Relaxed surfaces of PrK2Cl5 (Pnma)

Miller indices refer to the conventional cell with roughly a = 12.6 Å, b = 8.7 Å, c = 7.9 Å. A slab's termination, or an adsorbate's site, needn't be the most stable one. Unless it was free, the lattice is the bulk crystal's, which may come from another functional.

A (011) slab (40 Cl, 16 K and 8 Pr atoms), relaxed in r2SCAN+rVV10:
64
Lattice="11.7918 0 0 0 12.5434 0 0 0 26.7443" pbc="T T F"
K 10.75 8.524 7.867
K 4.854 10.291 7.867
Cl 4.238 7.156 8.206
Cl 7.595 8.727 8.214
Cl 1.699 10.088 8.214
Cl 10.134 11.659 8.206
Cl 3.17 0.691 9.106
Cl 9.066 5.581 9.106
Cl 6.519 0.049 9.326
Cl 0.623 6.223 9.326
Cl 0.177 2.385 9.714
Cl 6.073 3.886 9.714
Pr 6.459 6.629 9.663
Pr 0.563 12.186 9.663
K 8.781 2.156 9.95
K 2.885 4.115 9.95
K 2.455 8.294 10.765
K 8.351 10.521 10.765
Cl 11.133 9.029 10.935
Cl 5.237 9.786 10.935
Pr 10.577 6.274 11.402
Pr 4.681 12.541 11.402
Cl 4.626 6.347 11.722
Cl 10.522 12.468 11.722
Cl 8.011 7.5 11.817
Cl 2.115 11.315 11.817
Cl 3.542 2.264 12.506
Cl 9.438 4.007 12.506
Cl 7.059 0.972 12.604
Cl 1.163 5.3 12.604
K 0.311 2.253 12.968
K 6.206 4.019 12.968
K 5.585 8.525 13.776
K 11.481 10.29 13.776
Cl 10.629 7.243 14.141
Cl 4.733 11.572 14.141
Cl 2.354 8.536 14.238
Cl 8.25 10.279 14.238
Cl 9.676 1.229 14.927
Cl 3.78 5.043 14.927
Cl 1.27 0.076 15.022
Cl 7.166 6.196 15.022
Pr 7.111 0.002 15.342
Pr 1.215 6.269 15.342
Cl 6.555 2.757 15.809
Cl 0.659 3.515 15.809
K 3.441 2.022 15.979
K 9.337 4.249 15.979
K 8.907 8.428 16.794
K 3.011 10.387 16.794
Cl 5.719 8.657 17.03
Cl 11.615 10.158 17.03
Pr 11.229 0.357 17.081
Pr 5.333 5.914 17.081
Cl 11.169 6.321 17.418
Cl 5.273 12.495 17.418
Cl 2.726 6.963 17.639
Cl 8.621 11.852 17.639
Cl 1.658 0.885 18.538
Cl 10.093 2.456 18.531
Cl 4.197 3.816 18.531
Cl 7.554 5.387 18.538
K 6.937 2.253 18.878
K 1.041 4.019 18.878

A (101) slab (40 Cl, 16 K and 8 Pr atoms), relaxed in r2SCAN+rVV10:
64
Lattice="8.7487 0 0 0 14.8271 0 0 0 28.139" pbc="T T F"
Cl 2.187 4.131 7.788
Cl 6.562 11.278 7.803
Cl 2.187 0.479 8.177
K 0.079 6.193 8.406
K 4.295 6.193 8.406
Cl 6.562 0.652 8.672
K 4.383 13.315 8.909
K 8.74 13.315 8.909
Cl 0.396 9.325 9.057
Cl 3.978 9.325 9.057
Pr 2.187 2.468 10.06
Cl 4.77 3.694 10.137
Cl 8.353 3.694 10.137
Pr 6.562 9.863 10.144
Cl 6.562 7.039 10.302
Cl 2.187 6.589 10.517
Cl 2.187 12.047 10.992
Cl 6.562 12.494 11.058
Pr 6.562 1.686 11.194
Cl 0.401 0.577 11.342
Cl 3.973 0.577 11.342
Pr 2.187 9.29 11.33
Cl 4.771 9.679 12.387
Cl 8.352 9.679 12.387
K 4.394 5.749 12.62
K 8.729 5.749 12.62
Cl 2.187 3.451 12.739
Cl 6.562 3.631 13.287
K 4.436 12.81 13.32
K 8.688 12.81 13.32
Cl 6.562 0.224 13.594
Cl 2.187 7.764 13.692
Cl 6.562 7.063 14.447
Cl 2.187 14.603 14.545
K 0.061 2.017 14.819
K 4.313 2.017 14.819
Cl 2.187 11.196 14.852
Cl 6.562 11.377 15.4
K 0.019 9.078 15.519
K 4.355 9.078 15.519
Cl 0.397 5.148 15.752
Cl 3.978 5.148 15.752
Pr 6.562 5.537 16.81
Cl 4.775 14.251 16.797
Cl 8.348 14.251 16.797
Pr 2.187 13.141 16.945
Cl 2.187 2.333 17.081
Cl 6.562 2.78 17.147
Cl 6.562 8.238 17.622
Cl 2.187 7.788 17.837
Pr 2.187 4.964 17.995
Cl 0.395 11.133 18.002
Cl 3.979 11.133 18.002
Pr 6.562 12.359 18.079
Cl 4.77 5.503 19.082
Cl 8.353 5.503 19.082
K 0.009 1.513 19.23
K 4.366 1.513 19.23
Cl 2.187 14.175 19.467
K 4.454 8.634 19.733
K 8.669 8.634 19.733
Cl 6.562 14.349 19.962
Cl 2.187 3.549 20.336
Cl 6.562 10.696 20.351

A (100) slab (20 Cl, 8 K and 4 Pr atoms), relaxed in r2SCAN+rVV10:
32
Lattice="7.9061 0 0 0 8.7487 0 0 0 27.1053" pbc="T T F"
Cl 2.584 2.187 7.801
Cl 2.806 6.562 8.095
K 0.591 4.411 8.479
K 0.591 8.712 8.479
Cl 5.339 0.381 9.418
Cl 5.339 3.994 9.418
Pr 4.514 6.562 10.261
Cl 7.349 6.562 10.26
Pr 3.373 2.187 10.442
Cl 0.526 2.187 10.577
Cl 2.578 4.754 11.365
Cl 2.578 8.369 11.365
K 7.438 0.044 12.598
K 7.438 4.33 12.598
Cl 4.98 2.187 12.743
Cl 5.226 6.562 12.984
Cl 1.273 2.187 14.121
Cl 1.027 6.562 14.363
K 3.485 4.418 14.507
K 3.485 8.705 14.507
Cl 6.531 0.38 15.74
Cl 6.531 3.995 15.74
Cl 4.479 6.562 16.528
Pr 7.326 6.562 16.663
Pr 0.561 2.187 16.844
Cl 3.395 2.187 16.846
Cl 1.386 4.755 17.687
Cl 1.386 8.368 17.687
K 4.544 0.037 18.627
K 4.544 4.338 18.627
Cl 6.759 2.187 19.01
Cl 6.537 6.562 19.304

A (001) slab (40 Cl, 16 K and 8 Pr atoms), relaxed in r2SCAN+rVV10:
64
Lattice="8.7487 0 0 0 12.5434 0 0 0 30.0936" pbc="T T F"
Cl 6.562 8.696 7.57
Cl 0.245 5.241 7.767
Cl 4.13 5.241 7.767
Cl 2.187 8.611 8.178
Cl 6.562 0.034 8.384
Pr 6.562 6.278 8.689
K 4.452 2.132 8.82
K 8.671 2.132 8.82
K 4.531 10.391 9.336
K 8.592 10.391 9.336
Cl 2.187 0.079 9.52
Pr 2.187 6.373 9.682
Cl 6.562 3.958 10.274
Cl 2.187 3.621 10.388
Cl 4.746 7.297 10.542
Cl 8.377 7.297 10.542
Cl 4.761 1.004 11.73
Cl 8.362 1.004 11.73
Cl 2.187 9.931 11.691
Cl 6.562 10.242 11.995
Pr 2.187 0.072 12.383
Cl 2.187 6.336 12.506
K 4.396 4.119 12.692
K 8.727 4.119 12.692
K 0.071 8.445 13.494
K 4.303 8.445 13.494
Cl 6.562 6.197 13.601
Pr 6.562 12.443 13.693
Cl 2.187 2.281 14.107
Cl 6.562 2.632 14.394
Cl 0.404 11.552 14.39
Cl 3.971 11.552 14.39
Cl 0.404 5.281 15.703
Cl 3.971 5.281 15.703
Cl 6.562 8.904 15.699
Cl 2.187 8.552 15.987
Pr 6.562 6.171 16.401
Cl 6.562 12.469 16.492
K 0.071 2.173 16.599
K 4.303 2.173 16.599
K 4.396 10.391 17.402
K 8.727 10.391 17.402
Cl 2.187 0.065 17.587
Pr 2.187 6.343 17.711
Cl 6.562 3.97 18.098
Cl 2.187 3.66 18.402
Cl 4.761 7.276 18.363
Cl 8.362 7.276 18.363
Cl 4.746 1.025 19.551
Cl 8.377 1.025 19.551
Cl 2.187 9.893 19.705
Cl 6.562 10.23 19.82
Pr 2.187 0.101 20.411
Cl 2.187 6.351 20.573
K 4.531 4.119 20.757
K 8.592 4.119 20.757
K 4.452 8.404 21.274
K 8.671 8.404 21.274
Pr 6.562 0.006 21.405
Cl 6.562 6.305 21.709
Cl 2.187 2.339 21.916
Cl 0.245 11.513 22.327
Cl 4.13 11.513 22.327
Cl 6.562 2.424 22.524

A (110) slab (40 Cl, 16 K and 8 Pr atoms), relaxed in r2SCAN+rVV10:
64
Lattice="7.9061 0 0 0 15.293 0 0 0 29.4112" pbc="T T F"
Cl 2.83 9.303 7.821
Cl 2.774 13.643 7.847
Cl 0.982 1.876 8.109
Cl 0.989 5.892 8.085
Cl 4.95 4.068 8.385
K 3.975 1.064 8.725
K 7.644 8.633 8.735
Pr 7.512 3.892 9.268
Cl 0.403 11.526 9.41
Pr 3.155 11.465 9.414
K 3.585 6.854 9.695
K 0.375 14.61 9.852
Cl 5.251 13.371 10.203
Cl 5.053 9.701 10.582
Cl 6.425 1.781 10.839
Cl 6.521 6.024 10.932
Cl 1.446 4.047 11.415
Cl 1.32 8.537 11.382
Cl 2.842 0.661 11.611
Cl 2.581 12.181 12.07
K 7.46 10.988 12.309
K 4.429 3.456 12.475
Pr 4.576 14.125 12.826
Cl 7.379 14.112 12.833
Cl 3.436 6.355 12.94
Pr 0.633 6.317 12.963
K 0.385 1.721 13.457
K 3.567 9.44 13.475
Cl 6.568 8.229 13.816
Cl 6.882 4.5 14.262
Cl 5.279 11.898 14.409
Cl 5.287 1.031 14.46
Cl 2.628 3.395 15.002
Cl 2.619 14.262 14.952
Cl 1.024 10.793 15.149
Cl 1.338 7.064 15.596
K 4.339 5.853 15.936
K 7.522 13.572 15.954
Pr 7.273 8.976 16.448
Cl 4.47 8.938 16.471
Cl 0.528 1.181 16.579
Pr 3.33 1.168 16.585
K 3.477 11.837 16.936
K 0.446 4.305 17.102
Cl 5.325 3.112 17.341
Cl 5.064 14.632 17.8
Cl 6.586 6.756 18.029
Cl 6.46 11.246 17.996
Cl 1.385 9.269 18.479
Cl 1.481 13.512 18.573
Cl 2.853 5.592 18.829
Cl 2.655 1.922 19.209
K 7.531 0.683 19.559
K 4.321 8.44 19.716
Pr 4.751 3.828 19.997
Cl 7.503 3.767 20.001
Pr 0.395 11.401 20.143
K 0.262 6.66 20.676
K 3.931 14.229 20.686
Cl 2.957 11.225 21.026
Cl 6.917 9.401 21.327
Cl 6.924 13.417 21.302
Cl 5.132 1.65 21.564
Cl 5.076 5.99 21.59

A (210) slab (60 Cl, 24 K and 12 Pr atoms), relaxed in r2SCAN+rVV10:
96
Lattice="7.9061 0 0 0 21.529 0 0 0 32.0501" pbc="T T F"
Cl 0.968 3.154 7.803
Cl 2.985 13.919 7.803
Cl 4.925 1.522 8.683
Cl 6.934 12.286 8.683
K 3.41 4.308 9.203
K 0.543 15.072 9.203
Cl 3.013 10.203 9.251
Cl 0.94 20.968 9.251
Pr 7.481 1.765 9.592
Pr 4.378 12.53 9.592
Cl 1.279 6.788 9.981
K 7.896 9.666 10.041
Cl 2.674 17.553 9.981
K 3.964 20.43 10.041
Cl 6.386 4.209 10.613
Cl 5.473 14.974 10.613
Cl 1.47 2.7 11.526
Cl 2.484 13.464 11.526
K 3.51 8.486 11.783
K 0.443 19.25 11.783
Cl 6.421 0.336 11.853
Cl 5.439 11.101 11.853
Pr 0.583 5.35 12.224
Pr 3.37 16.115 12.224
Cl 3.405 5.378 12.256
Cl 6.574 7.514 12.31
Cl 0.548 16.142 12.256
Cl 5.285 18.279 12.31
K 4.467 2.505 12.818
K 7.392 13.27 12.818
Cl 1.097 10.382 12.87
Cl 2.856 21.147 12.87
Cl 6.891 4.104 14.163
Cl 4.968 14.868 14.163
K 0.401 1.208 14.267
K 3.552 11.972 14.267
Cl 1.308 6.97 14.432
Cl 2.645 17.734 14.432
Pr 7.256 9.065 14.603
Pr 4.604 19.829 14.603
Cl 4.459 9.005 14.671
Cl 7.4 19.769 14.671
Cl 2.649 3.288 15.216
K 4.37 5.894 15.198
Cl 1.304 14.053 15.216
K 7.489 16.658 15.198
Cl 5.304 0.887 15.505
Cl 6.555 11.652 15.505
Cl 1.351 9.877 16.545
Cl 2.602 20.642 16.545
Cl 6.602 7.476 16.834
Cl 5.257 18.241 16.834
K 0.417 4.871 16.852
K 3.536 15.635 16.852
Pr 3.303 1.7 17.447
Cl 0.506 1.76 17.379
Pr 0.651 12.464 17.447
Cl 3.447 12.524 17.379
Cl 5.261 3.795 17.618
Cl 6.599 14.559 17.618
K 4.354 9.557 17.783
K 7.505 20.321 17.783
Cl 2.938 6.661 17.887
Cl 1.015 17.425 17.887
Cl 5.05 0.382 19.18
K 0.514 8.259 19.232
Cl 6.809 11.147 19.18
K 3.439 19.024 19.232
Cl 2.621 3.25 19.74
Cl 1.332 14.015 19.74
Pr 4.536 5.414 19.826
Cl 7.358 5.387 19.794
Cl 4.501 16.151 19.794
Pr 7.323 16.179 19.826
Cl 2.467 10.428 20.197
Cl 1.486 21.193 20.197
K 7.463 2.279 20.267
K 4.396 13.043 20.267
Cl 5.423 8.065 20.524
Cl 6.437 18.829 20.524
Cl 2.433 6.555 21.437
Cl 1.52 17.32 21.437
K 3.942 1.099 22.009
K 0.011 11.863 22.009
Cl 5.232 3.976 22.069
Cl 6.627 14.741 22.069
Pr 3.528 8.999 22.458
Pr 0.425 19.764 22.458
Cl 6.966 0.561 22.799
K 7.363 6.457 22.847
Cl 4.893 11.326 22.799
K 4.496 17.221 22.847
Cl 0.972 9.243 23.367
Cl 2.981 20.007 23.367
Cl 4.921 7.61 24.247
Cl 6.938 18.375 24.247

A (211) slab (60 Cl, 24 K and 12 Pr atoms), relaxed in r2SCAN+rVV10:
96
Lattice="11.7918 0 0 -1.1902 17.1746 0 0 0 30.5643" pbc="T T F"
Cl 11.124 1.119 8.424
Cl -0.472 9.404 8.912
K 8.369 9.812 9.389
Cl 2.551 11.055 9.621
Cl 4.161 16.822 9.609
K 8.332 0.41 9.724
Cl 10.436 4.67 9.682
Cl 9.5 12.75 10.029
Cl 5.889 11.28 10.083
Cl 6.524 2.927 10.227
K 5.304 5.712 10.184
Pr 0.348 2.633 10.381
Cl 3.043 3.595 10.494
K 4.146 13.949 10.545
Pr -0.027 11.383 10.751
Cl 2.927 7.436 11.035
Cl 1.963 0.446 11.209
Cl 1.104 13.856 11.181
K -0.234 7.144 11.359
Pr 4.615 1.367 11.609
Pr 4.048 9.905 11.673
K 10.307 15.407 11.733
Cl 6.447 8.319 11.788
Cl 10.36 1.195 11.909
Cl 6.994 15.077 11.992
Cl 9.895 9.764 12.063
K 8.74 3.794 12.339
K 7.724 12.009 12.648
Cl 0.158 4.207 12.737
Cl 1.489 10.428 12.879
Cl 5.978 5.06 13.083
Cl 4.58 12.242 13.14
Cl 3.456 16.009 13.073
Cl 7.003 1.243 13.207
K 2.879 5.285 13.604
Cl 9.119 6.631 13.663
Cl 10.497 12.86 13.829
Cl 3.527 2.214 14.053
K 1.828 13.377 14.235
Cl 4.129 8.81 14.317
Cl 0.627 7.274 14.44
K 0.307 1.714 14.488
Pr 5.907 15.826 14.462
Cl -0.002 15.937 14.501
Pr 6.51 7.37 14.614
K 10.919 9.99 14.962
Cl 7.655 9.839 15.12
Cl 8.526 16.76 15.14
Cl 9.437 3.328 15.444
Cl 7.377 13.582 15.424
K 6.173 3.177 15.602
Pr 10.583 5.798 15.951
Cl 4.674 5.893 16.124
K 4.994 11.454 16.076
Cl 4.112 14.405 16.063
Pr 9.996 14.516 16.102
Cl 1.171 4.358 16.247
K 2.282 16.966 16.329
Cl 1.773 10.954 16.511
Cl 6.596 0.308 16.735
Cl 7.973 6.536 16.902
K 2.422 7.883 16.96
Cl 0.721 0.926 17.424
Cl 10.089 11.925 17.357
Cl 11.115 8.108 17.482
Cl 0.655 14.333 17.491
Cl 3.812 2.74 17.685
Cl 5.142 8.961 17.827
K 9.369 1.158 17.917
K 8.353 9.374 18.226
Cl 7.198 3.404 18.501
Cl 8.908 15.266 18.572
Cl 6.733 11.973 18.655
Cl 10.646 4.849 18.777
K 5.595 14.935 18.831
Pr 1.253 3.263 18.891
Pr 0.686 11.801 18.956
K 5.535 6.023 19.206
Cl 3.338 12.722 19.355
Cl 3.007 16.486 19.383
Cl 2.374 5.732 19.529
Pr 5.328 1.785 19.813
K -0.035 16.394 20.019
Cl 2.258 9.573 20.07
Pr 4.953 10.535 20.183
Cl 10.568 10.24 20.338
K -0.003 7.456 20.38
Cl 7.593 0.418 20.535
Cl 11.204 1.887 20.482
K 8.761 12.758 20.84
Cl 2.75 2.113 20.944
Cl 6.656 8.498 20.883
Cl -0.05 13.521 20.955
K 8.723 3.356 21.175
Cl 5.773 3.764 21.652
Cl 5.969 12.049 22.141
